Relaxed surfaces of TcTi7Ca8O24 (P-1)

Miller indices refer to the conventional cell with roughly a = 7.7 Å, b = 7.7 Å, c = 7.6 Å, alpha = 90.0°, beta = 90.0°, gamma = 89.2°. A slab's termination, or an adsorbate's site, needn't be the most stable one. Unless it was free, the lattice is the bulk crystal's, which may come from another functional.

A (1-10) slab (32 Ca, 96 O, 4 Tc and 28 Ti atoms), relaxed in r2SCAN with the first 64 atoms held:
160
Lattice="10.9287 0 0 0.0017 15.2768 0 0 0 25.3268" pbc="T T F"
O 2.853 5.727 10.906
O 8.292 5.725 10.904
O 2.854 13.366 10.906
O 8.293 13.364 10.904
Ti 2.732 0 11.322
Ti 8.196 0 11.322
Ca 0.235 1.915 11.253
Ca 5.707 1.924 11.289
Ti 2.732 3.819 11.322
Ti 8.197 3.819 11.322
Ti 2.733 7.638 11.322
Ti 8.197 7.638 11.322
Ca 0.236 9.554 11.253
Ca 5.707 9.563 11.289
Ti 2.733 11.458 11.322
Ti 8.198 11.458 11.322
Ca 5.23 5.723 11.391
Ca 10.687 5.714 11.355
Ca 5.231 13.362 11.391
Ca 10.688 13.353 11.355
O 2.611 1.911 11.738
O 8.102 1.913 11.74
O 2.612 9.55 11.738
O 8.102 9.551 11.74
O 1.153 4.139 12.446
O 6.611 4.119 12.448
O 1.153 7.305 12.412
O 6.604 7.337 12.439
O 1.154 11.777 12.446
O 6.612 11.758 12.448
O 1.154 14.943 12.412
O 6.604 14.975 12.439
O 3.883 4.12 12.882
O 9.345 4.141 12.879
O 3.876 7.336 12.892
O 9.314 7.31 12.881
O 3.884 11.758 12.882
O 9.345 11.78 12.879
O 9.315 14.949 12.881
O 3.877 14.975 12.892
O 5.364 1.912 13.604
O 10.811 1.936 13.56
O 5.365 9.55 13.604
O 10.812 9.574 13.56
Tc 0 0 14.006
Ti 5.464 0 14.006
Ca 2.978 1.92 14.05
Ti 0 3.819 14.006
Ti 5.465 3.819 14.006
Ca 2.508 5.72 13.957
Ca 7.952 5.719 13.963
Tc 0.001 7.638 14.006
Ti 5.465 7.638 14.006
Ca 2.979 9.558 14.05
Ti 0.001 11.458 14.006
Ti 5.466 11.458 14.006
Ca 2.509 13.359 13.957
Ca 7.953 13.357 13.963
Ca 8.422 1.918 14.056
Ca 8.422 9.557 14.056
O 5.566 5.727 14.408
O 5.566 13.365 14.408
O 0.119 5.703 14.453
O 0.119 13.341 14.453
O 3.728 7.577 7.642
O 3.729 15.215 7.642
O 3.683 3.904 7.739
O 9.204 3.899 7.731
O 9.187 7.566 7.743
O 3.684 11.543 7.739
O 9.205 11.537 7.731
O 9.188 15.205 7.743
O 0.198 1.907 8.228
O 5.653 1.979 8.162
O 0.199 9.545 8.228
O 5.654 9.617 8.162
Ca 2.597 1.908 8.418
Ca 8.058 1.933 8.4
Ca 2.598 9.547 8.418
Ca 8.059 9.571 8.4
Tc 5.299 0.062 8.612
Ca 2.562 5.761 8.648
Tc 5.3 7.7 8.612
Ca 2.563 13.4 8.648
Ti 10.677 0.042 8.658
Ti 5.17 3.784 8.662
Ti 10.693 3.78 8.659
O 0.202 5.734 8.671
O 5.608 5.68 8.746
Ca 7.995 5.715 8.654
Ti 10.678 7.68 8.658
Ti 5.171 11.423 8.662
Ti 10.694 11.419 8.659
O 5.609 13.318 8.746
O 0.203 13.373 8.671
Ca 7.995 13.354 8.654
O 1.7 0.221 9.726
O 7.14 0.251 9.741
O 1.664 3.597 9.749
O 7.148 3.587 9.747
O 1.7 7.859 9.726
O 7.141 7.889 9.741
O 1.665 11.235 9.749
O 7.149 11.226 9.747
O 4.486 0.233 10.32
O 9.906 0.225 10.298
O 4.414 3.54 10.298
O 9.902 3.593 10.287
O 4.487 7.871 10.32
O 9.907 7.864 10.298
O 4.415 11.178 10.298
O 9.903 11.232 10.287
O 1.715 0.249 15.035
O 7.161 0.235 15.041
O 1.707 3.569 15.043
O 7.168 3.588 15.042
O 1.716 7.888 15.035
O 7.162 7.874 15.041
O 1.708 11.207 15.043
O 7.169 11.226 15.042
O 4.408 0.216 15.588
O 9.831 0.242 15.638
O 4.411 3.6 15.586
O 9.875 3.588 15.593
O 4.408 7.854 15.588
O 9.831 7.881 15.638
O 4.412 11.239 15.586
O 9.876 11.226 15.593
Ti 2.492 0.047 16.677
Ti 7.951 0.048 16.675
Ti 2.491 3.769 16.672
Ti 7.944 3.775 16.681
O 2.927 5.726 16.656
Ca 5.279 5.732 16.672
O 8.392 5.724 16.671
Ca 10.743 5.717 16.706
Ti 2.493 7.685 16.677
Ti 7.952 7.686 16.675
Ti 2.492 11.408 16.672
Ti 7.945 11.414 16.681
O 2.928 13.365 16.656
Ca 5.28 13.37 16.672
O 8.393 13.363 16.671
Ca 10.744 13.355 16.706
Ca 5.33 1.907 16.899
Ca 10.776 1.919 16.93
Ca 5.331 9.545 16.899
Ca 10.776 9.557 16.93
O 2.95 1.907 17.115
O 8.39 1.919 17.136
O 2.951 9.546 17.115
O 8.391 9.557 17.136
O 1.007 3.884 17.604
O 6.454 3.892 17.596
O 1.006 7.571 17.595
O 6.461 7.568 17.596
O 1.008 11.522 17.604
O 6.454 11.53 17.596
O 1.007 15.209 17.595
O 6.462 15.207 17.596

A (110) slab (32 Ca, 96 O, 4 Tc and 28 Ti atoms), relaxed in r2SCAN with the first 64 atoms held:
160
Lattice="10.7379 0 0 0.0001 15.2768 0 0 0 25.5196" pbc="T T F"
Ca 2.718 1.924 11.15
Ca 8.123 1.915 11.158
Ca 2.718 9.562 11.15
Ca 8.123 9.553 11.158
O 4.923 5.702 11.275
O 10.336 5.726 11.292
O 4.923 13.341 11.275
O 10.336 13.365 11.292
Ti 0 -0.001 11.392
Tc 5.369 -0.001 11.392
Ti 0 3.819 11.392
Ti 5.369 3.819 11.392
Ti 0 7.638 11.392
Tc 5.369 7.638 11.392
Ti 0 11.457 11.392
Ti 5.369 11.457 11.392
O 0.402 1.911 11.493
O 5.815 1.935 11.51
O 0.402 9.549 11.493
O 5.815 9.573 11.51
Ca 2.616 5.723 11.627
Ca 8.021 5.714 11.635
Ca 2.616 13.361 11.627
Ca 8.021 13.352 11.635
O 3.775 0.333 12.545
O 9.171 0.301 12.531
O 3.809 3.499 12.545
O 9.18 3.518 12.539
O 9.171 7.94 12.531
O 3.776 7.972 12.545
O 3.809 11.137 12.545
O 9.18 11.157 12.539
O 1.125 4.119 12.974
O 6.497 4.14 12.977
O 1.115 7.336 12.982
O 6.495 7.309 13.008
O 1.125 11.758 12.974
O 6.497 11.779 12.977
O 6.495 14.948 13.008
O 1.115 14.974 12.982
Ca 5.32 1.917 13.9
Ca 10.695 1.919 13.879
Ca 5.32 9.556 13.9
Ca 10.695 9.557 13.879
O 3.101 5.726 14.004
O 8.472 5.725 14.03
O 3.101 13.365 14.004
O 8.472 13.363 14.03
Ti 2.685 -0.001 14.125
Ti 8.054 -0.001 14.125
Ti 2.685 3.818 14.125
Ti 8.054 3.818 14.125
Ti 2.685 7.638 14.125
Ti 8.054 7.638 14.125
Ti 2.685 11.457 14.125
Ti 8.054 11.457 14.125
O 2.269 1.91 14.245
O 7.636 1.912 14.22
O 2.269 9.549 14.245
O 7.636 9.551 14.22
Ca 0.05 5.719 14.349
Ca 0.05 13.358 14.349
Ca 5.413 5.718 14.37
Ca 5.413 13.356 14.37
O 1.023 3.938 7.745
O 6.412 3.935 7.738
O 1.028 7.528 7.744
O 6.411 7.527 7.74
O 1.023 11.577 7.745
O 6.412 11.574 7.738
O 1.028 15.167 7.744
O 6.411 15.165 7.74
O 3.094 5.725 8.414
O 8.475 5.73 8.419
O 3.094 13.363 8.414
O 8.475 13.369 8.419
Ca 0.069 1.909 8.511
Ca 5.446 1.921 8.489
Ca 0.069 9.548 8.511
Ca 5.447 9.559 8.489
O 2.582 1.918 8.633
O 7.976 1.911 8.648
O 7.976 9.55 8.648
O 2.582 9.556 8.633
Ti 2.494 3.89 8.692
Ti 7.877 3.899 8.7
Ti 2.5 7.562 8.697
Ti 7.877 7.564 8.692
Ti 2.494 11.528 8.692
Ti 7.877 11.537 8.7
Ti 2.5 15.201 8.697
Ti 7.877 15.202 8.692
Ca 5.312 5.72 8.834
Ca 10.69 5.734 8.847
Ca 5.312 13.359 8.834
Ca 10.69 13.372 8.847
O 4.338 0.26 9.72
O 4.338 7.898 9.72
O 9.743 0.234 9.773
O 4.378 3.569 9.767
O 9.743 3.585 9.775
O 9.743 7.872 9.773
O 4.378 11.208 9.767
O 9.743 11.224 9.775
O 1.673 4.08 10.321
O 7.044 4.098 10.316
O 1.669 7.37 10.321
O 7.056 7.36 10.321
O 1.673 11.718 10.321
O 7.044 11.737 10.316
O 1.669 15.008 10.321
O 7.056 14.999 10.321
O 4.366 0.255 15.189
O 9.774 0.267 15.173
O 9.707 3.517 15.187
O 4.358 3.555 15.2
O 4.366 7.894 15.189
O 9.774 7.906 15.173
O 4.358 11.193 15.2
O 9.707 11.155 15.187
O 1.694 4.084 15.744
O 7.048 4.06 15.738
O 1.696 7.385 15.744
O 1.694 11.722 15.744
O 7.048 11.698 15.738
O 1.697 15.023 15.744
O 7.079 7.412 15.755
O 7.079 15.051 15.755
Ca 2.63 1.934 16.683
Ca 8.027 1.891 16.674
Ca 8.027 9.529 16.674
Ca 2.63 9.572 16.683
Ti 5.197 0.081 16.81
Ti 5.211 3.737 16.811
Ti 10.51 3.752 16.816
O 10.537 5.695 16.811
Ti 5.197 7.719 16.81
Ti 5.211 11.376 16.811
Ti 10.51 11.391 16.816
O 10.537 13.334 16.811
Tc 10.622 0.054 16.865
O 5.298 5.736 16.869
Tc 10.622 7.693 16.865
O 5.298 13.375 16.869
Ca 2.811 5.724 17.004
Ca 8.109 5.737 17.013
Ca 2.811 13.362 17.004
Ca 8.109 13.375 17.013
O 5.799 1.91 17.081
O 0.406 1.971 17.107
O 5.799 9.548 17.081
O 0.406 9.61 17.107
O 3.729 0.125 17.765
O 3.746 3.71 17.777
O 9.043 3.699 17.772
O 3.729 7.763 17.765
O 3.746 11.348 17.777
O 9.043 11.337 17.772
O 9.067 0.122 17.862
O 9.067 7.761 17.862

A (011) slab (32 Ca, 96 O, 4 Tc and 28 Ti atoms), relaxed in r2SCAN with the first 64 atoms held:
160
Lattice="10.8179 0 0 0.1902 15.3194 0 0 0 25.5208" pbc="T T F"
O 8.163 5.707 10.961
O 8.258 13.366 10.961
Ca 10.738 1.686 11.287
Ca 10.743 5.568 11.25
Ca 10.833 9.346 11.287
Ca 10.838 13.228 11.25
O 2.279 1.887 11.412
Ti 2.744 3.796 11.401
Ti 8.153 3.796 11.401
O 3.209 5.705 11.39
Ti 2.792 7.626 11.401
Ti 8.201 7.626 11.401
O 2.374 9.547 11.412
Ti 2.839 11.456 11.401
Ti 8.248 11.456 11.401
O 3.304 13.365 11.39
Ti 2.887 15.286 11.401
Ti 8.296 15.286 11.401
Ca 5.568 5.906 11.514
Ca 5.663 13.565 11.514
Ca 5.563 2.024 11.551
Ca 5.658 9.684 11.551
O 8.143 1.885 11.841
O 8.238 9.545 11.841
O 4.284 0.286 12.525
O 6.553 4.026 12.502
O 9.77 7.311 12.506
O 4.379 7.946 12.525
O 6.648 11.686 12.502
O 9.865 14.97 12.506
O 1.251 4.193 12.602
O 1.347 11.852 12.602
O 7.009 7.28 12.919
O 7.104 14.94 12.919
O 3.887 3.509 12.969
O 9.295 4.135 12.962
O 1.743 7.411 13.018
O 3.982 11.169 12.969
O 9.39 11.794 12.962
O 1.838 15.07 13.018
O 0.027 1.939 13.636
O 0.122 9.599 13.636
Ca 2.596 1.791 13.963
Ca 2.695 5.53 14.02
Ca 2.691 9.451 13.963
Ca 2.791 13.189 14.02
Tc 0 0 14.105
Ti 5.409 0 14.105
O 5.863 1.914 14.11
Ti 0.048 3.83 14.105
Ti 5.456 3.83 14.105
O 5.05 5.745 14.1
Tc 0.095 7.66 14.105
Ti 5.504 7.66 14.105
O 5.958 9.574 14.11
Ti 0.143 11.49 14.105
Ti 5.552 11.49 14.105
O 5.145 13.405 14.1
Ca 8.218 2.13 14.191
Ca 8.317 5.869 14.247
Ca 8.313 9.79 14.191
Ca 8.412 13.529 14.247
O 10.886 5.721 14.574
O 10.981 13.381 14.574
O 9.163 3.634 7.738
O 7.234 7.432 7.676
O 9.259 11.294 7.738
O 7.329 15.092 7.676
O 3.771 3.869 7.763
O 1.779 7.455 7.763
O 3.866 11.529 7.763
O 1.874 15.115 7.763
O 5.583 1.897 8.259
O 5.678 9.557 8.259
Ca 8.011 1.804 8.524
Ca 8.106 9.464 8.524
O 0.307 1.887 8.665
Ca 2.677 1.971 8.734
Ti 10.612 3.719 8.737
Ca 8.129 5.568 8.651
O 10.545 5.723 8.682
Ti 0.337 7.535 8.735
Tc 5.687 7.635 8.687
O 0.402 9.546 8.665
Ca 2.772 9.631 8.734
Ti 10.707 11.379 8.737
Ca 8.224 13.228 8.651
O 10.64 13.383 8.682
Ti 0.432 15.195 8.735
Tc 5.782 15.295 8.687
Ti 5.223 3.704 8.751
Ca 2.933 5.76 8.819
Ti 5.318 11.364 8.751
Ca 3.028 13.42 8.819
O 5.535 5.628 8.933
O 5.631 13.287 8.933
O 3.739 0.149 9.756
O 9.198 0.299 9.838
O 7.1 3.512 9.813
O 1.672 4.044 9.783
O 3.834 7.808 9.756
O 9.293 7.959 9.838
O 7.195 11.172 9.813
O 1.767 11.704 9.783
O 4.299 3.389 10.292
O 4.394 11.049 10.292
O 6.413 0.211 10.381
O 9.815 3.585 10.376
O 1.15 7.345 10.37
O 6.508 7.871 10.381
O 9.91 11.245 10.376
O 1.245 15.005 10.37
O 9.129 0.224 15.121
O 1.702 3.57 15.144
O 7.094 4.113 15.144
O 9.224 7.883 15.121
O 1.797 11.23 15.144
O 7.189 11.772 15.144
O 3.853 0.378 15.202
O 3.948 8.038 15.202
O 9.757 3.468 15.653
O 6.582 7.406 15.722
O 9.853 11.127 15.653
O 6.677 15.066 15.722
O 1.098 0.282 15.762
O 4.412 3.676 15.76
O 1.193 7.942 15.762
O 4.507 11.336 15.76
O 2.801 5.783 16.608
O 2.896 13.443 16.608
Ca 5.324 5.695 16.692
Ca 5.419 13.355 16.692
Ti 2.963 0.095 16.762
Ti 8.345 0.082 16.77
Ca 5.461 1.855 16.785
Ti 2.53 3.812 16.752
Ti 7.913 3.917 16.775
O 8.536 5.724 16.831
Ti 8.44 7.742 16.77
Ti 3.058 7.755 16.762
Ca 5.556 9.514 16.785
Ti 2.625 11.471 16.752
Ti 8.008 11.577 16.775
O 8.631 13.384 16.831
O 7.834 1.908 16.859
Ca 0.123 5.897 16.891
O 7.93 9.568 16.859
Ca 0.219 13.557 16.891
Ca 0.15 2.001 16.985
Ca 0.245 9.661 16.985
O 2.687 1.957 17.206
O 2.782 9.617 17.206
O 1.066 4.016 17.738
O 4.505 7.598 17.748
O 1.161 11.676 17.738
O 4.601 15.258 17.748
O 9.799 0.171 17.767
O 6.474 4.003 17.753
O 9.894 7.831 17.767
O 6.569 11.663 17.753

A (101) slab (32 Ca, 96 O, 4 Tc and 28 Ti atoms), relaxed in r2SCAN with the first 64 atoms held:
160
Lattice="10.8174 0 0 0.1903 15.3206 0 0 0 25.4986" pbc="T T F"
O 2.765 5.643 10.973
O 2.86 13.303 10.973
Ca 0.096 2.018 11.306
Ca 0.197 5.761 11.257
Ca 0.191 9.678 11.306
Ca 0.292 13.421 11.257
O 8.558 1.813 11.424
Ti 2.729 3.729 11.412
Ti 8.137 3.729 11.412
O 7.717 5.644 11.401
Ti 2.776 7.559 11.412
Ti 8.185 7.559 11.412
O 8.653 9.474 11.424
Ti 2.824 11.389 11.412
Ti 8.233 11.389 11.412
O 7.812 13.304 11.401
Ti 2.871 15.219 11.412
Ti 8.28 15.219 11.412
Ca 5.362 5.44 11.519
Ca 5.457 13.1 11.519
Ca 5.26 1.697 11.567
Ca 5.355 9.357 11.567
O 2.692 1.815 11.852
O 2.787 9.475 11.852
O 4.393 7.333 12.496
O 4.489 14.993 12.496
O 6.566 3.406 12.552
O 1.163 4.035 12.552
O 9.677 7.144 12.58
O 6.661 11.067 12.552
O 1.258 11.695 12.552
O 9.772 14.804 12.58
O 3.93 4.067 12.919
O 4.025 11.728 12.919
O 6.959 0.184 12.995
O 9.228 3.94 13.02
O 1.673 7.21 12.98
O 7.054 7.844 12.995
O 9.323 11.6 13.02
O 1.768 14.87 12.98
O 10.812 1.806 13.652
O 10.907 9.466 13.652
Ca 8.234 1.928 13.97
Ca 8.236 5.804 14.024
Ca 8.33 9.588 13.97
Ca 8.332 13.464 14.024
O 4.972 1.784 14.12
Ti 5.425 3.695 14.117
Ti 10.834 3.695 14.117
O 5.879 5.606 14.113
Ti 5.473 7.525 14.117
Tc 10.882 7.525 14.117
O 5.067 9.444 14.12
Ti 5.52 11.355 14.117
Ti 10.929 11.355 14.117
O 5.974 13.266 14.113
Ti 5.568 15.185 14.117
Tc 10.977 15.185 14.117
Ca 2.614 1.586 14.209
Ca 2.709 9.246 14.209
Ca 2.616 5.462 14.264
Ca 2.711 13.122 14.264
O 10.856 5.584 14.582
O 10.951 13.244 14.582
O 7.218 7.473 7.683
O 7.313 15.133 7.683
O 1.677 0.08 7.764
O 3.767 3.926 7.79
O 9.151 3.902 7.765
O 1.772 7.74 7.764
O 3.862 11.586 7.79
O 9.246 11.563 7.765
O 5.463 1.903 8.282
O 5.558 9.563 8.282
Ca 2.838 1.913 8.555
Ca 2.933 9.573 8.555
Ca 8.126 1.747 8.715
O 10.525 1.814 8.674
Ti 10.587 3.819 8.741
O 0.392 5.635 8.689
Ca 2.788 5.786 8.652
Tc 5.682 7.643 8.692
Ca 8.221 9.408 8.715
O 10.62 9.474 8.674
Ti 10.682 11.48 8.741
O 0.487 13.296 8.689
Ca 2.883 13.446 8.652
Tc 5.777 15.303 8.692
Ti 5.238 3.724 8.777
Ca 8.011 5.599 8.842
Ti 0.313 7.647 8.756
Ti 5.333 11.384 8.777
Ca 8.106 13.259 8.842
Ti 0.408 15.307 8.756
O 5.554 5.64 8.954
O 5.65 13.3 8.954
O 3.755 0.192 9.814
O 7.117 3.555 9.774
O 9.256 7.325 9.79
O 3.851 7.852 9.814
O 7.212 11.215 9.774
O 9.351 14.985 9.79
O 1.629 3.398 9.856
O 1.724 11.058 9.856
O 6.491 0.267 10.327
O 6.586 7.927 10.327
O 1.022 0.111 10.397
O 4.38 3.458 10.374
O 9.783 4.015 10.375
O 1.117 7.771 10.397
O 4.475 11.118 10.374
O 9.878 11.675 10.375
O 9.109 0.127 15.148
O 1.675 3.47 15.144
O 3.84 7.237 15.15
O 9.204 7.787 15.148
O 1.77 11.131 15.144
O 3.936 14.897 15.15
O 6.986 3.327 15.217
O 7.081 10.987 15.217
O 1.116 0.256 15.704
O 9.765 3.42 15.734
O 4.346 3.951 15.723
O 1.211 7.916 15.704
O 9.86 11.08 15.734
O 4.441 11.611 15.723
O 6.424 0.017 15.782
O 6.519 7.677 15.782
O 8.14 5.564 16.627
O 8.235 13.224 16.627
Ca 5.606 5.659 16.701
Ca 5.701 13.319 16.701
Ca 5.375 1.836 16.801
Ti 2.486 3.609 16.777
Ti 7.877 3.603 16.775
O 2.396 5.624 16.832
Ti 3.018 7.434 16.78
Ti 8.399 7.543 16.769
Ca 5.47 9.497 16.801
Ti 2.581 11.269 16.777
Ti 7.972 11.263 16.775
O 2.491 13.285 16.832
Ti 3.113 15.095 16.78
Ti 8.494 15.203 16.769
O 3.017 1.794 16.869
Ca 10.803 5.435 16.899
O 3.112 9.454 16.869
Ca 10.898 13.095 16.899
Ca 10.681 1.712 17
Ca 10.776 9.373 17
O 8.166 1.744 17.218
O 8.261 9.404 17.218
O 9.871 7.335 17.737
O 9.966 14.995 17.737
O 1.037 3.522 17.79
O 6.429 3.752 17.76
O 4.456 7.349 17.763
O 1.133 11.182 17.79
O 6.524 11.413 17.76
O 4.551 15.009 17.763

A (001) slab (32 Ca, 96 O, 4 Tc and 28 Ti atoms), relaxed in r2SCAN with the first 56 atoms held:
160
Lattice="10.7379 0 0 -0.0008 10.9287 0 0 0 28.7351" pbc="T T F"
Tc 0 0.001 11.651
Ti 5.369 0.001 11.651
Ti 2.684 2.733 11.651
Ti 8.053 2.733 11.651
Ti 0 5.465 11.651
Tc 5.369 5.465 11.651
Ti 2.684 8.197 11.651
Ti 8.053 8.197 11.651
O 4.255 1.59 11.953
O 9.612 1.616 11.979
O 3.775 4.313 11.985
O 9.17 4.327 11.953
O 4.243 7.081 11.979
O 9.623 7.054 11.953
O 3.801 9.791 11.953
O 9.143 9.777 11.985
Ca 2.754 0.236 13.566
Ca 8.087 0.243 13.575
O 2.268 2.612 13.562
O 7.636 2.638 13.564
Ca 5.319 2.958 13.569
Ca 10.694 2.979 13.571
O 5.815 5.347 13.587
O 0.402 5.365 13.563
Ca 2.717 5.708 13.575
Ca 8.122 5.7 13.566
O 2.266 8.103 13.564
O 7.637 8.077 13.562
Ca 5.325 8.443 13.571
Ca 10.688 8.422 13.569
O 0.445 10.812 13.587
O 5.77 10.829 13.563
O 9.61 1.586 15.148
O 4.241 7.05 15.148
O 4.244 1.583 15.17
O 3.809 4.313 15.151
O 9.179 4.319 15.17
O 9.613 7.047 15.17
O 3.81 9.783 15.17
O 9.177 9.777 15.151
Ti 0 0.001 15.47
Ti 5.369 0.001 15.47
Ti 2.684 2.733 15.47
Ti 8.053 2.733 15.47
Ti 0 5.466 15.47
Ti 5.369 5.466 15.47
Ti 2.684 8.198 15.47
Ti 8.053 8.198 15.47
O 6.927 1.148 15.771
O 1.56 1.154 15.79
O 1.124 3.884 15.771
O 6.496 3.881 15.792
O 1.558 6.612 15.771
O 6.929 6.618 15.79
O 1.127 9.346 15.792
O 6.493 9.348 15.771
O 9.569 1.569 7.547
O 4.199 7.034 7.547
O 4.199 1.563 7.574
O 3.853 4.298 7.553
O 9.22 4.299 7.568
O 9.568 7.027 7.574
O 3.851 9.763 7.568
O 9.221 9.762 7.553
Ti 2.789 2.639 7.925
Ti 8.161 2.631 7.917
Ti 5.261 5.367 7.916
Ti 10.635 5.367 7.915
Ti 2.791 8.095 7.917
Ti 8.158 8.103 7.925
Ti 5.266 10.831 7.915
Ti 10.629 10.831 7.916
O 1.484 1.306 8.1
O 6.85 1.3 8.086
O 1.201 4.034 8.088
O 6.565 4.039 8.102
O 1.481 6.764 8.086
O 6.852 6.77 8.1
O 1.196 9.503 8.102
O 6.57 9.498 8.088
Ca 0.099 2.546 9.592
Ca 5.467 2.521 9.591
Ca 2.567 5.268 9.597
Ca 7.969 5.263 9.583
Ca 0.098 7.985 9.591
Ca 5.467 8.01 9.592
Ca 2.6 10.727 9.583
Ca 7.935 10.733 9.597
O 4.947 0.085 9.727
O 10.27 0.112 9.716
O 3.124 2.84 9.73
O 8.49 2.81 9.725
O 10.315 5.549 9.727
O 4.901 5.576 9.716
O 3.12 8.275 9.725
O 8.492 8.305 9.73
O 6.934 1.144 11.322
O 1.592 1.158 11.293
O 1.117 3.881 11.322
O 6.497 3.854 11.298
O 1.564 6.609 11.322
O 6.96 6.622 11.293
O 1.128 9.318 11.298
O 6.486 9.346 11.322
Ca 0.034 2.512 17.335
Ca 5.405 2.483 17.335
Ca 2.614 5.225 17.339
Ca 8.045 5.232 17.326
Ca 0.036 7.947 17.335
Ca 5.402 7.976 17.335
Ca 2.676 10.696 17.326
Ca 7.983 10.689 17.339
O 4.989 0.094 17.373
O 10.297 0.125 17.35
O 3.092 2.848 17.373
O 8.453 2.832 17.377
O 4.927 5.59 17.35
O 10.358 5.558 17.373
O 3.083 8.296 17.377
O 8.461 8.312 17.373
O 1.63 1.098 18.992
O 6.971 1.093 19.028
O 1.085 3.818 19.024
O 6.453 3.812 19.016
O 1.601 6.557 19.028
O 6.999 6.563 18.992
O 1.084 9.277 19.016
O 6.453 9.283 19.024
Tc 10.723 0.013 19.314
Ti 2.671 2.767 19.333
Ti 8.079 2.784 19.344
Tc 5.354 5.477 19.314
Ti 2.71 8.249 19.344
Ti 8.039 8.232 19.333
Ti 5.373 0.065 19.352
Ti 0.003 5.529 19.352
O 4.297 1.619 19.569
O 9.64 1.646 19.615
O 3.738 4.344 19.612
O 9.138 4.356 19.58
O 4.271 7.11 19.615
O 9.665 7.083 19.569
O 3.769 9.821 19.58
O 9.107 9.808 19.612
Ca 2.564 0.257 20.987
Ca 7.978 0.308 21.009
Ca 0.102 3.019 21.003
Ca 5.451 3.007 21.001
Ca 7.932 5.722 20.987
Ca 2.609 5.773 21.009
Ca 0.081 8.471 21.001
Ca 5.471 8.484 21.003
O 2.325 2.559 21.188
O 7.686 2.616 21.2
O 0.368 5.329 21.199
O 7.693 8.024 21.188
O 2.317 8.081 21.2
O 5.736 10.794 21.199
O 5.701 5.322 21.264
O 0.331 10.786 21.264

A (10-1) slab (32 Ca, 96 O, 4 Tc and 28 Ti atoms), relaxed in r2SCAN with the first 64 atoms held:
160
Lattice="10.8183 0 0 -0.1919 15.3206 0 0 0 25.5373" pbc="T T F"
O 10.783 1.981 10.985
O 10.688 9.641 10.985
Ca 8.231 1.865 11.268
Ca 8.136 5.608 11.323
Ca 8.135 9.525 11.268
Ca 8.04 13.268 11.323
Tc 5.394 0.067 11.415
Ti 10.803 0.067 11.415
O 4.905 2.002 11.415
Ti 5.346 3.897 11.415
Ti 10.755 3.897 11.415
O 5.787 5.792 11.415
Tc 5.298 7.727 11.415
Ti 10.707 7.727 11.415
O 4.809 9.663 11.415
Ti 5.25 11.557 11.415
Ti 10.659 11.557 11.415
O 5.691 13.452 11.415
Ca 2.556 2.186 11.507
Ca 2.46 9.847 11.507
Ca 2.46 5.929 11.562
Ca 2.364 13.59 11.562
O 10.726 5.813 11.844
O 10.63 13.474 11.844
O 1.599 0.293 12.496
O 1.503 7.953 12.496
O 6.922 0.483 12.619
O 9.19 3.603 12.555
O 3.773 4.231 12.552
O 6.826 8.143 12.619
O 9.094 11.263 12.555
O 3.677 11.892 12.552
O 1.135 3.558 12.918
O 1.039 11.219 12.918
O 9.673 0.391 12.989
O 6.441 3.686 13.027
O 4.16 7.418 13.024
O 9.577 8.052 12.989
O 6.345 11.346 13.027
O 4.064 15.078 13.024
O 8.008 5.84 13.675
O 7.912 13.501 13.675
Ca 5.457 1.822 14.039
Ca 5.463 5.698 13.993
Ca 5.361 9.482 14.039
Ca 5.367 13.358 13.993
Ti 2.681 0.1 14.119
Ti 8.091 0.1 14.119
O 3.097 2.022 14.108
Ti 2.633 3.931 14.119
Ti 8.043 3.931 14.119
O 2.17 5.839 14.13
Ti 2.585 7.761 14.119
Ti 7.995 7.761 14.119
O 3.001 9.682 14.108
Ti 2.537 11.591 14.119
Ti 7.947 11.591 14.119
O 2.074 13.5 14.13
Ca 10.622 2.163 14.245
Ca 10.628 6.04 14.199
Ca 10.526 9.824 14.245
Ca 10.532 13.7 14.199
O 8.077 2.021 14.563
O 7.981 9.681 14.563
O 4.381 0.125 7.769
O 0.947 3.709 7.79
O 6.37 3.73 7.762
O 9.701 7.556 7.752
O 4.285 7.785 7.769
O 0.851 11.369 7.79
O 6.274 11.39 7.762
O 9.605 15.216 7.752
O 2.538 5.778 8.314
O 2.442 13.438 8.314
Ca 0.035 5.734 8.559
Ca -0.061 13.395 8.559
Ca 0.019 1.824 8.658
O 8.44 2.003 8.686
Ti 7.808 3.803 8.747
O 7.743 5.814 8.675
Ca 5.363 5.866 8.714
Ca -0.077 9.485 8.658
O 8.344 9.663 8.686
Ti 7.712 11.463 8.747
Ca 5.267 13.527 8.714
O 7.647 13.474 8.675
Ca 5.201 2.045 8.811
Ti 2.412 3.916 8.767
Ti 2.837 7.63 8.751
Ti 8.249 7.647 8.754
Ca 5.105 9.705 8.811
Ti 2.316 11.577 8.767
Ti 2.742 15.29 8.751
Ti 8.153 15.307 8.754
O 2.684 1.943 8.91
O 2.588 9.604 8.91
O 4.3 4.067 9.743
O 4.205 11.727 9.743
O 6.498 0.341 9.753
O 0.953 7.469 9.798
O 6.402 8.001 9.753
O 0.857 15.129 9.798
O 9.648 4.235 9.872
O 9.552 11.895 9.872
O 3.713 7.326 10.313
O 3.617 14.987 10.313
O 6.983 3.603 10.374
O 1.586 4.147 10.379
O 9.051 7.514 10.395
O 6.887 11.263 10.374
O 1.49 11.807 10.379
O 8.956 15.174 10.395
O 0.995 0.375 15.13
O 9.699 4.161 15.14
O 6.343 7.507 15.148
O 0.899 8.035 15.13
O 9.603 11.822 15.14
O 6.247 15.168 15.148
O 4.204 4.297 15.215
O 4.108 11.957 15.215
O 1.576 3.669 15.711
O 6.978 4.192 15.735
O 9.104 7.41 15.663
O 1.48 11.329 15.711
O 6.882 11.852 15.735
O 9.008 15.07 15.663
O 3.614 7.619 15.793
O 3.518 15.279 15.793
O 5.357 2.054 16.605
O 5.261 9.714 16.605
Ca 2.784 1.963 16.721
Ca 2.688 9.623 16.721
Tc 0.176 0.136 16.833
Ti 5.611 0.085 16.758
O 10.474 2.055 16.844
Ti 5.095 4.007 16.767
Ti 10.523 4.001 16.777
Ca 2.629 5.771 16.8
Ti 5.515 7.746 16.758
Tc 0.08 7.796 16.833
O 10.378 9.715 16.844
Ti 4.999 11.667 16.767
Ti 10.427 11.662 16.777
Ca 2.533 13.431 16.8
Ca 8.029 2.179 16.883
O 0.312 5.796 16.87
Ca 7.933 9.839 16.883
O 0.216 13.456 16.87
Ca 7.881 5.923 16.983
Ca 7.785 13.584 16.983
O 5.369 5.882 17.191
O 5.273 13.542 17.191
O 7.075 0.293 17.738
O 6.979 7.953 17.738
O 3.657 3.854 17.763
O 9.065 4.129 17.776
O 3.561 11.515 17.763
O 8.969 11.789 17.776
O 1.682 0.288 17.865
O 1.586 7.949 17.865
